Relaxed structures: Fm-3m Ir(100) on P4/mmm MnGa(110)

4 cells of Ir(100) on 1 of MnGa(110), with [001] along [1-10]; the film is strained by +2.1% and −5.0% in the plane and +1.4% along its normal. The learned potential PET-MAD placed the film on the substrate, for up to three pairs of terminations. DFT then relaxed up to 6 Å on each side of the interface, with the rest of the substrate held and the rest of the film rigid, and the same atoms of each slab alone.

The interface (Ga12Ir28Mn12), relaxed in r2SCAN+rVV10:
52
Lattice="3.9116 0 0 0 7.2831 0 0 0 38.4" pbc="T T F"
Mn 1.956 0 7.592
Ga 0 1.821 7.592
Mn 1.956 3.642 7.592
Ga 0 5.462 7.592
Mn 0 0 9.548
Ga 1.956 1.821 9.548
Mn 0 3.642 9.548
Ga 1.956 5.462 9.548
Mn 1.956 0 11.504
Ga 0 1.821 11.504
Mn 1.956 3.642 11.504
Ga 0 5.462 11.504
Ga 1.956 1.819 13.442
Mn 0 3.64 13.449
Ga 1.956 5.461 13.442
Mn 0 7.282 13.449
Ga 0 1.818 15.402
Mn 1.956 3.639 15.391
Ga 0 5.46 15.402
Mn 1.956 7.281 15.391
Ga 1.955 1.817 17.399
Mn 3.911 3.638 17.364
Ga 1.955 5.458 17.399
Mn 3.911 7.279 17.364
Ir 1.955 3.637 19.222
Ir 1.955 7.279 19.222
Ir 3.911 1.817 19.301
Ir 3.911 5.458 19.301
Ir 1.955 1.816 21.18
Ir 3.911 3.637 21.222
Ir 1.955 5.458 21.18
Ir 3.911 7.279 21.222
Ir 3.911 1.816 23.147
Ir 1.955 3.637 23.13
Ir 3.911 5.458 23.147
Ir 1.955 7.279 23.13
Ir 1.955 1.816 25.083
Ir 3.911 3.637 25.083
Ir 1.955 5.458 25.083
Ir 3.911 7.279 25.083
Ir 0.002 1.816 27.038
Ir 1.958 3.636 27.038
Ir 0.002 5.457 27.038
Ir 1.958 7.278 27.038
Ir 1.957 1.815 28.986
Ir 0.001 3.636 28.986
Ir 1.957 5.456 28.986
Ir 0.001 7.277 28.986
Ir 0.004 1.814 30.848
Ir 1.96 3.635 30.848
Ir 0.004 5.456 30.848
Ir 1.96 7.277 30.848

The strained slab of Fm-3m Ir(100) alone (Ir28), relaxed in r2SCAN+rVV10:
28
Lattice="3.9116 0 0 0 7.2831 0 0 0 25.6" pbc="T T F"
Ir 1.957 0 7.048
Ir 0.001 1.821 7.048
Ir 1.957 3.642 7.048
Ir 0.001 5.463 7.048
Ir 0.001 0 8.897
Ir 1.957 1.821 8.897
Ir 0.001 3.642 8.897
Ir 1.957 5.463 8.897
Ir 1.957 0 10.879
Ir 0.001 1.821 10.879
Ir 1.957 3.642 10.879
Ir 0.001 5.463 10.879
Ir 0.001 0 12.8
Ir 1.956 1.821 12.8
Ir 0.001 3.642 12.8
Ir 1.956 5.463 12.8
Ir 1.959 0 14.755
Ir 0.003 1.821 14.755
Ir 1.959 3.641 14.755
Ir 0.003 5.462 14.755
Ir 1.958 1.82 16.703
Ir 0.002 3.64 16.703
Ir 1.958 5.461 16.703
Ir 0.002 7.282 16.703
Ir 0.006 1.819 18.565
Ir 1.961 3.64 18.565
Ir 0.006 5.461 18.565
Ir 1.961 7.281 18.565
